Relaxed structures: amorphous SiO2/HfO2 with an oxide layer of 75% Ca and 25% Tm

Each slab has the added oxide between SiO2 below and HfO2 above. Learned potentials melted, quenched and relaxed it. DFT then relaxed only its middle, for up to 12 steps.

A slab (Ca6Hf24O105Si24Tm2), relaxed in r2SCAN:
161
Lattice="10.5 0 0 0 10.5 0 0 0 29" pbc="T T F"
O 5.676 0.878 5.283
O 5.989 3.707 5.415
O 4.788 8.552 5.499
O 7.83 5.786 5.691
O 5.156 6.067 6.046
O -0.001 6.681 6.138
Si 5.198 10.013 6.102
Si 5.959 2.256 6.166
Si 6.423 5.077 6.192
O 2.629 6.923 6.178
Si 4.192 7.309 6.405
Si 8.938 6.659 6.546
O 8.448 8.192 6.539
O 2.158 2.069 6.56
O 1.403 4.589 6.555
O 8.978 0.225 6.774
O 7.445 2.252 6.789
O 3.774 10.405 6.772
Si 1.363 6.176 6.878
O 10.113 2.678 7.081
O 6.44 9.789 7.124
Si 1.163 3.161 7.242
O 4.737 2.256 7.266
Si 8.029 9.513 7.331
Si 3.377 1.341 7.355
Si 8.837 1.728 7.386
O 6.666 4.734 7.786
O 4.245 7.67 8.003
O 8.926 6.031 8.056
O 1.363 6.406 8.506
O 6.693 7.176 8.627
Si 7.486 5.762 8.74
O 1.645 3.34 8.797
O 2.813 1.052 8.853
O 8.263 9.516 8.942
O 8.643 1.626 8.994
Si 5.213 7.354 9.243
Si 2.119 2.145 9.835
Ca 10.029 4.458 9.805
Si 8.138 0.317 9.947
Si 1.706 6.905 10.039
O 5.373 8.722 10.035
O 7.877 5.112 10.127
O 4.914 6.029 10.095
O 2.572 8.262 10.151
O 0.615 1.884 10.414
O 6.648 0.361 10.621
O 2.501 5.725 10.792
O 3.147 2.612 10.912
O 0.294 7.068 10.873
O 9.228 0.249 11.203
Si 5.614 9.661 11.299
O 1.454 10.225 11.287
Si 4.018 5.874 11.491
Si 0.275 0.769 11.552
Si 2.623 9.115 11.568
O 4.033 9.915 11.777
O 9.808 4.078 11.86
O 4.368 4.437 12.182
Ca 7.644 4.766 12.344
O 4.263 7.135 12.392
Si 3.31 3.183 12.461
Si 0.357 7.463 12.528
O 6.496 9.093 12.502
O 1.819 8.198 12.698
O 1.892 3.962 12.777
O 0.372 1.31 13.042
Si 0.373 4.38 13.015
O 9.571 8.261 13.065
O 0.289 5.999 13.275
O 3.626 2.025 13.438
O 6.721 3.271 13.646
Tm 8.078 9.927 13.625
O 8.765 1.504 14.252
Ca 5.605 7.808 14.318
O 10.332 3.642 14.352
O 7.6 5.844 14.383
O 6.433 0.699 14.467
Si 10.349 1.989 14.472
Si 7.228 2.076 14.624
O 4.597 5.895 14.905
Hf 9.134 7.071 15.12
Hf 5.967 4.596 15.226
O 7.844 8.616 15.207
Ca 4.062 0.927 15.295
O 0.592 7.471 15.344
Tm 2.709 6.865 15.509
O 3.968 8.686 15.511
O 0.61 1.593 15.76
O 4.647 3.188 15.764
O 7.386 2.879 16.008
O 8.965 7.135 17.055
O 2.574 5.108 17.154
Ca 0.819 3.452 17.34
O 6.072 4.955 17.274
O 5.888 7.596 17.314
Ca 0.709 8.839 17.258
O 2.664 10.271 17.316
O 2.591 7.611 17.424
O 9.224 9.947 17.368
O 5.97 10.159 17.367
O 9.285 4.496 17.541
Hf 4.134 3.773 17.636
Hf 7.618 8.695 17.635
Hf 4.203 8.858 17.636
Hf 7.566 3.54 17.949
O 2.85 2.417 18.023
O 5.626 2.581 18.402
O 0.458 1.818 18.727
O 7.976 1.852 18.853
Hf 9.466 6.027 18.923
O 0.536 7.234 18.875
Hf 9.518 0.544 19.006
Hf 2.247 0.782 18.964
Hf 6.078 0.775 19.022
Hf 2.322 6.237 18.962
Hf 5.891 6.318 18.991
O 7.699 7.306 19.162
O 4.212 7.453 19.245
O 0.756 4.811 19.436
O 4.211 4.875 19.387
O 7.626 9.904 19.45
O 4.223 10.289 19.398
O 7.564 4.793 19.507
O 0.729 9.92 19.468
O 2.438 0.699 21.11
O 5.938 0.703 21.11
O 9.43 0.704 21.111
O 2.439 5.949 21.109
O 5.936 5.952 21.109
O 9.43 5.953 21.11
O 2.442 3.423 21.301
O 5.943 3.426 21.307
O 9.442 3.427 21.307
O 2.443 8.674 21.302
O 5.943 8.676 21.307
O 9.441 8.678 21.307
Hf 0.692 4.54 21.593
Hf 4.192 4.541 21.593
Hf 7.691 4.543 21.596
Hf 0.693 9.79 21.594
Hf 4.193 9.79 21.595
Hf 7.691 9.793 21.598
Hf 2.442 1.954 22.693
Hf 5.942 1.955 22.696
Hf 9.441 1.957 22.696
Hf 2.443 7.203 22.692
Hf 5.942 7.203 22.695
Hf 9.441 7.206 22.695
O 0.689 0.661 23.063
O 4.193 0.66 23.066
O 7.687 0.664 23.071
O 0.695 3.102 23.12
O 4.19 3.102 23.12
O 7.693 3.105 23.122
O 0.689 5.91 23.061
O 4.192 5.909 23.065
O 7.687 5.913 23.068
O 0.695 8.351 23.119
O 4.192 8.351 23.121
O 7.693 8.354 23.122

A slab (Ca6Hf24O105Si24Tm2), relaxed in r2SCAN:
161
Lattice="10.5 0 0 0 10.5 0 0 0 29" pbc="T T F"
O 1.223 1.496 5.483
O 0.797 4.043 5.476
O 8.543 4.627 5.451
O 10.306 6.548 5.473
O 5.775 4.204 5.712
O 3.434 2.932 5.767
O 0.224 9.252 5.811
Si 10.056 5 5.956
Si 1.808 2.898 6.091
Si 1.114 0.074 6.264
Si 7.151 4.893 6.275
O 6.842 6.506 6.308
O 2.092 7.518 6.304
O 2.669 10.062 6.317
Si 0.482 7.724 6.356
O 4.549 8.046 6.614
Si 4.738 3.371 6.67
Si 3.081 8.616 6.951
Si 5.918 7.465 7.245
O 5.706 2.26 7.44
O 0.391 0.531 7.632
O 10.038 4.964 7.587
O 1.788 3.089 7.729
O 7.397 4.171 7.722
O 6.677 8.809 7.726
O 8.363 1.619 7.817
O 4.088 4.281 7.866
O 0.072 7.45 7.931
Si 7.131 2.637 8.207
Si 9.507 0.617 8.44
O 5.611 6.534 8.537
O 2.691 8.867 8.517
O 8.942 9.605 8.544
Si 2.647 4.184 8.601
O 1.87 5.605 8.591
Si 0.286 5.98 8.612
Si 7.537 9.067 9.072
O 7.046 2.7 9.829
Si 6.667 6.321 9.8
O 7.613 7.637 9.83
O 9.753 0.933 9.991
O 7.755 5.173 10.007
O 2.963 3.916 10.139
Si 2.862 8.714 10.107
O 6.628 9.982 10.104
O 10.466 6.292 10.173
O 9.494 3.435 10.603
O 3.572 7.335 10.599
O 3.914 9.887 10.555
O 1.373 8.632 10.748
Si 7.899 3.753 10.768
O 1.314 2.106 10.881
Si 10.217 2.051 11.037
O 5.754 6.052 11.123
Si 5.42 9.883 11.204
Si 0.394 7.423 11.301
Si 2.475 3.066 11.403
Si 4.634 7.037 11.775
O 3.75 2.269 11.911
O 9.63 8.085 12.021
O 5.473 8.464 12.069
O 5.588 0.541 12.305
O 7.478 3.777 12.318
O 1.266 6.606 12.441
O 9.832 1.683 12.54
O 1.94 4.009 12.601
Si 4.361 1.331 13.098
O 4.232 6.41 13.16
Si 1.102 5.231 13.285
Ca 9.613 10.019 13.269
Ca 5.536 4.434 13.424
O 10.048 4.882 13.373
Ca 8.639 6.674 13.523
O 3.296 0.309 13.707
Tm 8.973 3.108 14.02
O 4.97 2.377 14.149
Ca 5.165 7.972 14.628
O 6.578 6.181 14.68
O 8.566 1.056 14.819
O 1.724 5.294 14.788
O 8.969 8.504 14.764
O 7.304 3.754 15.332
O 1.317 0.838 15.522
O 2.964 8.176 15.5
O 5.166 9.969 15.529
Ca 6.391 1.351 15.601
Hf 3.238 10.242 15.73
O 10.41 2.973 15.773
Si 7.281 5.283 15.91
Tm 2.063 2.958 16.011
O 8.773 5.968 15.969
Hf 9.976 1.055 16.228
Hf 2.283 6.526 16.288
Hf 9.153 7.902 16.598
O 3.566 1.528 16.731
O 3.212 4.718 16.728
O 10.285 9.608 16.967
O 0.508 6.802 17.134
O 6.629 5.38 17.394
O 7.335 8.226 17.52
O 7.305 0.937 17.608
O 3.333 9.79 17.982
O 3.399 6.795 18.057
O 10.43 1.3 18.211
O 2.111 3.003 18.372
Hf 3.55 4.665 18.696
Hf 3.548 1.339 18.75
O 4.69 3.033 18.818
O 9.434 8.197 18.826
Hf 6.978 9.926 18.783
Hf 6.846 6.65 18.971
Hf 0.099 9.876 18.955
Ca 6.999 2.824 19.075
O 9.158 3.465 19.074
Hf 0.113 6.664 19.172
Hf 3.538 8.315 19.263
O 5.592 8.276 19.337
O 1.459 8.285 19.429
Hf 0.319 2.79 19.454
O 5.304 0.422 19.555
O 1.661 5.281 19.614
O 5.274 5.536 19.637
O 8.694 5.917 19.607
O 1.791 0.531 19.693
O 8.723 10.495 19.692
O 0.013 1.687 21.244
O 3.519 1.683 21.239
O 7.024 1.684 21.239
O 3.529 6.938 21.244
O 7.023 6.936 21.248
O 0.022 6.939 21.253
O 0.02 4.413 21.442
O 3.523 4.41 21.43
O 7.022 4.409 21.439
O 0.018 9.659 21.445
O 3.519 9.658 21.438
O 7.023 9.656 21.44
Hf 1.769 0.275 21.727
Hf 5.271 0.272 21.722
Hf 8.769 0.276 21.728
Hf 1.773 5.529 21.729
Hf 5.273 5.527 21.727
Hf 8.77 5.528 21.735
Hf 0.019 2.94 22.829
Hf 3.521 2.941 22.821
Hf 7.02 2.936 22.825
Hf 0.02 8.192 22.838
Hf 3.522 8.189 22.831
Hf 7.021 8.188 22.835
O 1.769 1.648 23.195
O 5.272 1.644 23.191
O 8.767 1.645 23.202
O 1.779 6.897 23.203
O 5.272 6.894 23.204
O 8.77 6.896 23.21
O 1.774 4.089 23.251
O 5.268 4.086 23.251
O 8.768 4.087 23.259
O 1.77 9.34 23.259
O 5.27 9.338 23.255
O 8.768 9.339 23.263

A slab (Ca6Hf24O105Si24Tm2), relaxed in r2SCAN:
161
Lattice="10.5 0 0 0 10.5 0 0 0 29" pbc="T T F"
O 4.267 8.167 5.327
O 5.078 5.465 5.38
O 4.216 2.88 5.455
O 3.462 0.288 5.57
O 1.594 2.156 5.849
O 9.48 2.924 5.767
O 6.843 3.628 5.819
Si 5.203 6.975 6.006
O 1.657 8.867 5.966
Si 3.172 1.799 6.126
Si 5.261 3.991 6.08
O 6.788 7.422 6.108
Si 3.259 9.254 6.077
O 10.28 0.239 6.202
O 8.656 5.58 6.289
O 9.494 8.159 6.338
Si 0.085 1.847 6.398
Si 8.335 3.964 6.394
Si 0.212 9.227 6.689
Si 8.275 7.118 6.77
O 4.516 6.729 7.446
O 3.715 9.208 7.647
O 3.427 1.845 7.737
O 4.916 3.97 7.692
O 0.013 2.103 8
O 8.313 3.641 7.974
O 0.502 9.185 8.308
O 8.092 7.309 8.39
Si 3.869 7.798 8.445
Si 4.4 2.756 8.666
Si 9.313 2.744 8.868
O 2.362 7.375 8.873
O 5.733 1.923 9.061
Si 1.151 8.253 9.442
O 8.336 1.577 9.496
O 0.039 7.125 9.757
Si 8.927 7.235 9.777
O 4.692 7.768 9.847
O 3.602 3.312 9.934
Si 6.833 1.294 10.05
O 9.712 3.689 10.114
O 6.676 10.195 10.258
O 8.394 5.949 10.539
O 8.666 8.576 10.607
O 1.667 9.233 10.624
O 2.669 1.201 11.205
Si 9.007 4.644 11.231
Si 2.877 2.815 11.277
Si 7.39 9.216 11.333
O 6.524 1.855 11.534
O 1.418 3.422 11.49
Si 4.849 7.544 11.453
Si 1.614 0.005 11.629
O 0.05 0.42 11.692
O 6.353 8.073 11.789
O 7.71 4.068 11.966
O 4.561 6.011 11.982
O 3.799 8.439 12.262
O 10.088 5.002 12.387
O 3.769 3.477 12.529
O 8.076 9.979 12.63
Si 7.385 2.654 12.656
Si 0.954 4.254 12.812
Si 9.44 0.43 12.898
O 8.829 1.929 12.891
Si 3.693 5.108 13.035
O 2.077 5.454 12.98
O 2.108 10.152 13.136
Si 3.412 9.263 13.618
O 6.575 2.767 14
O 4.639 10.201 14.041
O 0.96 3.348 14.132
O 10.152 0.039 14.263
Ca 4.464 1.949 14.38
O 4.053 5.227 14.596
O 6.518 7.478 14.612
O 2.86 8.236 14.755
Ca 6.791 9.767 14.955
Ca 0.442 7.799 15.259
Tm 0.719 1.494 15.457
Tm 4.692 7.222 15.612
O 8.837 8.613 15.756
Ca 2.104 4.34 15.899
O 9.527 5.867 15.884
O 2.806 2.236 15.982
Hf 7.854 6.942 15.991
Ca 7.338 3.205 16.066
O 9.47 2.344 16.155
O 5.553 1.892 16.299
O 5.484 8.977 16.594
O 6.028 6.001 16.888
O 0.798 7.225 17.521
O 0.572 0.708 17.584
Hf 4.227 2.129 17.679
O 0.626 3.95 17.769
O 3.272 4.117 17.845
O 3.154 0.313 17.874
O 3.679 7.311 17.909
Ca 9.754 9.238 17.902
O 8.365 0.559 17.964
O 8.497 4.031 17.971
O 8.454 7.186 17.951
Hf 9.691 2.17 18.135
Hf 9.99 5.658 18.068
Hf 4.571 9.411 18.272
Hf 4.707 5.48 18.411
O 5.691 3.585 18.512
O 5.491 0.748 18.768
Hf 2.02 7.455 19.335
Hf 1.817 0.466 19.403
O 6.15 8.901 19.397
O 0.912 9.157 19.443
Hf 7.25 0.274 19.533
Hf 1.915 3.899 19.483
Hf 7.31 4.064 19.569
O 0.854 5.737 19.614
Hf 7.423 7.419 19.628
O 0.647 2.2 19.685
O 6.138 5.834 19.745
O 3.224 2.223 19.814
O 8.255 2.2 19.928
O 3.354 5.627 19.983
O 8.696 5.648 19.976
O 3.365 9.102 19.959
O 8.577 9.151 19.994
O 2.152 0.421 21.63
O 7.402 0.418 21.631
O 2.152 3.919 21.632
O 7.399 3.92 21.632
O 2.151 7.42 21.63
O 7.402 7.416 21.63
O 4.679 0.42 21.831
O 9.932 0.417 21.83
O 4.679 3.922 21.83
O 9.929 3.914 21.831
O 4.68 7.42 21.828
O 9.93 7.417 21.828
Hf 3.569 2.171 22.115
Hf 8.819 2.165 22.116
Hf 3.568 5.671 22.115
Hf 8.819 5.666 22.115
Hf 3.569 9.169 22.115
Hf 8.82 9.168 22.115
Hf 0.908 0.415 23.218
Hf 6.154 0.418 23.218
Hf 0.905 3.914 23.218
Hf 6.154 3.92 23.219
Hf 0.904 7.416 23.216
Hf 6.157 7.418 23.217
O 2.203 2.167 23.588
O 5.009 2.172 23.643
O 7.449 2.167 23.587
O 10.262 2.165 23.643
O 2.203 5.67 23.589
O 5.012 5.672 23.642
O 7.453 5.671 23.59
O 10.262 5.666 23.64
O 2.203 9.167 23.588
O 5.011 9.168 23.642
O 7.452 9.171 23.587
O 10.262 9.166 23.642

A slab (Ca6Hf24O105Si24Tm2), relaxed in r2SCAN:
161
Lattice="10.5 0 0 0 10.5 0 0 0 29" pbc="T T F"
O 6.141 0.869 5.327
O 4.824 8.987 5.448
O 5.346 5.989 5.505
O 8.602 1.873 5.614
O 6.362 3.542 5.553
O 3.577 0.885 5.947
Si 7.016 2.098 5.954
Si 4.957 0.007 6.055
O 0.947 1.643 6.088
O 10.083 3.88 6.077
O 9.335 6.486 6.138
Si 5.143 7.518 6.115
O 1.465 5.712 6.181
Si 9.977 2.309 6.423
Si 5.979 4.816 6.483
Si 10.425 5.354 6.633
O 6.708 7.78 6.595
O 1.809 9.721 6.739
Si 2.174 0.802 6.768
Si 7.979 6.825 7.013
O 3.753 7.246 6.978
O 7.331 5.355 7.202
Si 2.366 6.455 7.332
O 6.782 2.084 7.566
O 5.356 10.391 7.652
O 5.014 4.557 7.764
O 1.222 7.476 7.877
O 9.706 1.882 7.969
Si 1.21 9.049 8.087
O 10.347 5.186 8.248
O 8.545 7.534 8.333
Si 6.513 0.741 8.424
O 2.41 1.189 8.364
O 10.334 9.829 8.362
O 7.905 10.429 8.442
O 2.702 5.34 8.459
Si 9.359 0.531 8.803
Si 4.13 4.897 9.08
O 2.196 9.419 9.349
O 4.056 3.393 9.726
Si 2.473 0.462 9.809
O 6.081 1.387 9.832
Si 10.057 5.082 9.84
Si 8.123 7.221 9.836
O 8.569 5.749 10.194
O 4.758 5.886 10.2
O 9.301 0.754 10.387
Si 4.822 2.186 10.518
O 0.56 6.161 10.508
O 3.795 0.919 10.608
O 10.004 3.649 10.554
O 1.309 0.948 10.781
O 7.399 8.173 10.767
O 2.867 7.533 10.951
Si 10.431 0.652 11.543
Si 3.976 6.452 11.539
Si 1.652 6.638 11.57
O 5.357 2.901 11.859
Si 9.535 3.331 12.145
O 2.709 5.443 12.06
O 7.937 3.025 12.188
O 10.437 9.688 12.197
O 10.235 1.888 12.583
O 4.843 6.99 12.728
Ca 6.357 8.693 12.687
O 1.009 7.319 12.86
Si 6.527 3.278 12.955
O 9.972 4.571 13.019
Si 0.451 8.765 13.471
O 6.513 4.713 13.647
O 5.005 10.31 13.614
O 7.595 10.421 13.608
Ca 8.595 6.099 14.104
Si 6.27 0.58 14.245
O 6.161 2.214 14.166
O 1.615 9.583 14.207
O 9.681 8.241 14.276
Ca 1.343 4.933 14.426
O 2.087 2.942 14.656
O 6.902 7.659 14.668
Ca 5.251 6.115 14.843
Tm 1.211 1.144 15.111
Ca 3.764 9.365 15.164
Tm 8.228 9.311 15.399
Ca 4.062 2.853 15.667
O 10.039 5.632 15.683
O 6.392 0.21 15.829
O 3.161 5.495 15.808
O 9.827 0.382 15.865
O 3.083 0.718 15.949
O 5.441 4.234 17.278
O 1.205 1.846 17.547
O 8.097 7.06 17.545
O 1.254 7.163 17.543
O 4.575 9.593 17.522
Hf 9.948 5.97 17.553
O 8.186 9.69 17.564
O 4.738 1.703 17.693
O 8.098 1.69 17.729
Hf 2.832 5.848 17.733
O 4.77 6.805 17.694
O 1.225 9.851 17.674
Hf 9.917 0.512 17.835
Hf 6.403 0.399 17.878
Hf 2.973 0.419 17.976
O 8.482 4.589 18.1
Hf 6.597 5.646 18.141
O 0.87 4.677 18.163
O 3.155 4.197 18.888
Hf 1.363 3.044 19.135
Hf 4.843 3.137 19.099
Hf 4.667 8.302 19.14
Hf 8.099 2.991 19.209
Hf 1.185 8.435 19.163
Hf 8.215 8.38 19.161
O 6.405 9.487 19.338
O 9.907 9.602 19.389
O 2.976 9.493 19.476
O 6.436 1.723 19.626
O 2.971 1.771 19.613
O 9.982 2.07 19.55
O 6.448 4.296 19.63
O 2.931 6.981 19.585
O 9.936 7.038 19.556
O 6.486 7.003 19.664
O 1.21 2.933 21.294
O 4.703 2.935 21.292
O 8.211 2.932 21.291
O 1.208 8.182 21.289
O 4.703 8.184 21.289
O 8.211 8.183 21.286
O 1.212 0.406 21.483
O 4.711 0.41 21.483
O 8.213 0.407 21.485
O 1.214 5.654 21.485
O 4.711 5.658 21.484
O 8.213 5.656 21.478
Hf 2.961 1.527 21.776
Hf 6.463 1.524 21.775
Hf 9.963 1.524 21.776
Hf 2.961 6.775 21.775
Hf 6.463 6.774 21.77
Hf 9.964 6.773 21.771
Hf 1.212 4.189 22.878
Hf 4.711 4.192 22.875
Hf 8.213 4.19 22.871
Hf 1.212 9.438 22.873
Hf 4.711 9.441 22.873
Hf 8.212 9.437 22.872
O 2.961 2.899 23.248
O 6.461 2.9 23.243
O 9.962 2.897 23.247
O 2.959 8.149 23.244
O 6.462 8.148 23.238
O 9.961 8.146 23.241
O 2.963 0.09 23.302
O 6.462 0.088 23.301
O 9.963 0.087 23.303
O 2.964 5.341 23.305
O 6.465 5.34 23.299
O 9.961 5.34 23.3

A slab (Ca6Hf24O105Si24Tm2), relaxed in r2SCAN:
161
Lattice="10.5 0 0 0 10.5 0 0 0 29" pbc="T T F"
O 1.266 4.502 5.349
O 9.204 5.132 5.526
O 0.423 7.21 5.458
O 2.024 1.841 5.675
O 6.231 4.824 5.714
O 1.295 9.807 5.743
O 7.524 7.031 5.783
Si 0.225 5.643 5.914
O 9.134 9.117 5.898
O 6.347 9.361 5.864
O 3.734 3.728 6.058
Si 7.704 5.474 6.121
Si 2.143 3.384 6.178
Si 0.193 8.676 6.183
Si 7.675 8.526 6.345
O 3.873 10.435 6.266
Si 2.305 0.413 6.408
Si 4.957 4.532 6.743
Si 5.14 9.681 6.94
O 4.251 5.845 7.381
O 0.579 5.734 7.508
O 1.551 3.405 7.72
O 7.866 5.01 7.669
O 4.654 8.32 7.679
O 0.396 8.59 7.774
O 2.048 0.667 7.992
O 5.615 3.677 7.96
O 7.579 8.41 7.97
O 5.914 10.472 8.141
O 7.849 2.363 8.409
Si 7.139 3.821 8.489
Si 4.088 7.032 8.469
Si 1.022 4.642 8.632
O 2.556 7.418 8.819
Si 7.001 9.549 8.964
Si 1.189 8.236 9.123
O 8.448 10.453 9.166
Si 2.418 0.252 9.514
O 2.316 4.82 9.62
Si 8.453 1.499 9.722
O 3.905 10.364 9.673
O 10.301 4.852 9.759
O 4.833 6.618 9.822
O 0 7.474 9.961
O 1.39 9.561 9.995
O 6.995 4.133 10.069
O 9.953 2.042 10.154
O 2.046 1.555 10.404
O 6.702 8.982 10.398
Ca 5.104 1.455 10.496
Si 10.354 6.111 10.817
O 7.437 1.456 10.964
Ca 8.77 8.785 11.112
Si 0.738 2.069 11.196
Si 2.184 4.811 11.251
Si 4.793 6.391 11.412
O 1.373 3.499 11.728
Si 6.791 4.159 11.688
O 1.216 6.045 11.695
O 3.617 5.281 11.822
O 9.126 6.465 11.814
O 6.131 5.664 11.9
O 4.883 0.221 12.234
O 4.462 7.731 12.254
O 5.879 3.046 12.4
O 8.237 4.172 12.441
O 0.389 1.173 12.456
Si 4.64 9.304 12.927
O 8.903 9.942 12.928
Tm 6.983 0.757 13.121
Si 8.815 5.521 13.208
Si 9.934 0.504 13.623
O 6.111 9.2 13.657
O 3.264 9.231 13.806
O 10.123 5.192 14.017
O 7.607 6.048 14.114
O 8.883 1.608 14.164
Ca 2.879 6.771 14.203
Ca 5.65 3.655 14.726
O 0.51 10.407 14.676
O 3.433 4.642 14.804
O 5.913 1.349 14.887
Tm 6.562 7.639 14.941
Ca 9.449 3.48 15.245
Hf 2.22 9.769 15.491
O 4.619 7.208 15.672
O 1.043 2.727 15.948
O 1.846 7.931 15.882
Si 5.069 1.095 16.227
O 4.052 10.372 16.193
O 7.402 3.252 16.297
Hf 2.726 3.739 16.331
O 4.285 2.539 16.432
O 7.739 8.244 16.474
O 1.711 0.179 17.415
O 2.735 5.504 17.507
O 6.075 0.913 17.57
Hf 4.161 7.129 17.585
O 9.258 0.776 17.686
Hf 0.577 1.846 17.732
O 5.904 5.931 17.753
Ca 0.757 7.201 17.754
Hf 7.762 2.228 17.864
O 9.148 6.255 17.884
O 9.638 3.324 18.055
Hf 7.41 7.378 18.14
O 5.506 8.475 18.348
O 1.933 3.128 18.371
O 2.774 8.256 18.502
O 0.319 8.873 19.215
O 7.42 3.624 19.255
Hf 9.226 4.897 19.283
Hf 2.177 9.933 19.263
Hf 5.9 10.187 19.281
O 4.276 3.559 19.42
Hf 2.595 4.665 19.423
Hf 5.78 4.766 19.422
O 7.758 8.923 19.368
Hf 9.336 10.135 19.386
O 4.039 0.321 19.727
O 0.641 5.624 19.701
O 0.574 0.945 19.772
O 7.546 0.928 19.807
O 4.101 6.13 19.785
O 7.548 6.09 19.895
O 2.329 4.899 21.468
O 5.833 4.89 21.471
O 9.329 4.894 21.468
O 2.324 10.145 21.467
O 5.831 10.141 21.473
O 9.321 10.144 21.471
O 2.33 2.169 21.669
O 5.83 2.166 21.676
O 9.328 2.169 21.672
O 2.328 7.421 21.653
O 5.827 7.415 21.661
O 9.325 7.419 21.657
Hf 0.576 6.304 21.946
Hf 0.577 1.055 21.957
Hf 4.077 1.055 21.963
Hf 7.578 1.052 21.964
Hf 4.075 6.302 21.951
Hf 7.577 6.3 21.951
Hf 2.326 8.885 23.047
Hf 9.326 8.883 23.05
Hf 2.33 3.641 23.053
Hf 5.831 3.637 23.058
Hf 9.331 3.64 23.056
Hf 5.828 8.882 23.051
O 0.579 4.929 23.419
O 4.077 4.928 23.423
O 7.582 4.927 23.426
O 0.573 10.174 23.422
O 4.072 10.173 23.425
O 7.575 10.171 23.431
O 0.581 2.489 23.485
O 4.079 2.489 23.49
O 7.581 2.487 23.492
O 0.577 7.733 23.473
O 4.074 7.733 23.477
O 7.576 7.731 23.478

A slab (Ca6Hf24O105Si24Tm2), relaxed in r2SCAN:
161
Lattice="10.5 0 0 0 10.5 0 0 0 29" pbc="T T F"
O 4.432 2.27 5.303
O 1.666 3.479 5.42
O 6.175 0.134 5.588
O 9.395 3.806 5.647
O 7.003 2.709 5.72
Si 5.783 1.675 6.03
Si 3.135 2.977 6.036
O 8.606 9.774 5.971
O 6.801 7.912 6.245
O 7.207 5.324 6.263
O 0.163 8.031 6.294
Si 0.353 3.848 6.371
Si 7.929 3.869 6.373
Si 7.053 9.508 6.414
O 0.58 0.2 6.528
O 3.737 4.37 6.601
O 2.503 6.864 6.747
Si 10.016 9.482 6.711
O 2.725 1.775 7.041
O 0.433 5.36 6.988
Si 6.63 6.561 7.149
Si 0.928 6.899 7.2
Si 3.577 5.791 7.346
O 5.041 6.431 7.438
Si 1.262 1.297 7.531
O 0.365 2.667 7.518
O 5.627 1.62 7.664
O 8.175 3.65 7.96
O 6.676 9.743 7.987
O 9.646 9.429 8.279
O 7.392 6.573 8.594
Si 6.426 0.661 8.722
O 2.892 5.455 8.778
O 0.65 7.372 8.756
O 1.536 0.612 8.959
O 7.923 1.244 8.985
Si 8.121 2.834 9.354
Si 10.097 8.437 9.519
O 2.72 2.821 9.749
Si 2.826 4.438 10.045
O 6.787 3.433 10.08
Si 7.985 6.425 10.062
O 5.801 0.624 10.176
O 9.327 5.524 10.228
Si 2.101 1.428 10.262
O 9.475 3.012 10.261
O 8.698 7.883 10.275
O 1.282 4.617 10.601
O 3.356 0.496 10.741
O 4.343 4.554 10.685
O 0.417 8.812 10.835
Si 10.201 4.318 10.944
O 6.769 5.876 11.002
Si 5.95 4.412 11.099
Ca 2.563 8.807 11.18
Si 4.827 0.23 11.357
O 1.019 1.35 11.457
O 4.886 9.125 11.629
O 2.755 6.664 11.732
Ca 0.004 6.977 12.297
O 10.084 4.61 12.511
O 5.968 3.798 12.556
O 5.192 0.754 12.855
Si 1.509 1.05 13.029
O 2.249 10.072 13.132
Si 3.232 6.425 13.216
O 2.59 2.225 13.268
Hf 5.384 9.197 13.599
O 4.531 7.377 13.735
Tm 4.484 2.917 13.792
O 3.703 5.014 13.871
O 8.836 6.867 13.906
O 1.854 6.965 14.023
O 7.32 9.088 14.104
O 0.36 0.957 14.223
Ca 9.505 4.795 14.643
Si 8.104 7.853 14.92
Ca 8.8 0.348 15.219
O 4.532 9.803 15.306
O 6.057 3.919 15.434
Tm 5.144 5.798 15.385
Ca 2.102 10.339 15.428
O 6.5 1.138 15.687
O 3.867 1.815 15.73
Si 1.717 6.964 15.654
O 6.856 7.136 15.78
Si 4.99 0.684 16.027
O 0.406 6.096 16.019
O 9.094 8.538 16.012
O 8.833 3.205 16.056
O 3.246 6.626 16.173
O 1.4 8.401 16.355
Hf 7.058 2.852 16.782
Ca 10.487 2.377 17.447
O 8.646 0.926 17.477
O 1.93 3.664 17.526
O 4.784 0.535 17.616
O 1.805 0.866 17.561
O 5.226 5.903 17.646
O 8.699 6.049 17.623
Hf 10.271 7.45 17.656
O 5.133 3.147 17.808
Hf 6.979 7.175 17.925
Hf 3.336 2.31 17.97
Hf 3.563 7.294 18.143
O 1.647 6.585 18.233
O 5.41 8.424 18.295
O 8.186 8.529 18.608
O 7.286 3.725 18.702
O 0.091 9.16 18.682
O 3.126 8.981 19.142
Hf 8.738 10.377 19.129
O 10.39 3.776 19.185
Hf 5.256 4.586 19.237
Hf 1.654 4.809 19.208
Hf 8.799 4.917 19.333
Hf 5.022 10.099 19.326
Hf 1.579 10.312 19.251
O 3.399 3.665 19.557
O 6.838 0.523 19.703
O 3.426 0.987 19.729
O 3.643 6.129 19.73
O 6.883 6.11 19.717
O 10.264 6.34 19.741
O 10.417 0.975 19.766
O 1.656 4.983 21.394
O 5.155 4.985 21.392
O 8.665 4.984 21.394
O 1.657 10.233 21.393
O 5.159 10.237 21.393
O 8.665 10.232 21.394
O 1.657 2.261 21.589
O 5.153 2.264 21.586
O 8.654 2.261 21.591
O 1.653 7.511 21.593
O 5.153 7.513 21.59
O 8.65 7.51 21.592
Hf 3.404 1.149 21.877
Hf 10.405 1.148 21.877
Hf 6.903 1.151 21.878
Hf 3.402 6.4 21.879
Hf 6.901 6.4 21.88
Hf 10.402 6.398 21.88
Hf 1.656 3.734 22.978
Hf 5.154 3.735 22.977
Hf 8.657 3.735 22.978
Hf 1.654 8.985 22.979
Hf 5.154 8.986 22.978
Hf 8.654 8.984 22.979
O 6.905 5.029 23.349
O 3.404 10.28 23.349
O 6.906 10.28 23.348
O 3.406 2.589 23.403
O 6.902 2.59 23.402
O 10.406 2.588 23.401
O 3.404 5.031 23.351
O 10.406 5.029 23.353
O 3.404 7.84 23.404
O 6.9 7.838 23.406
O 10.401 7.838 23.403
O 10.406 10.278 23.351
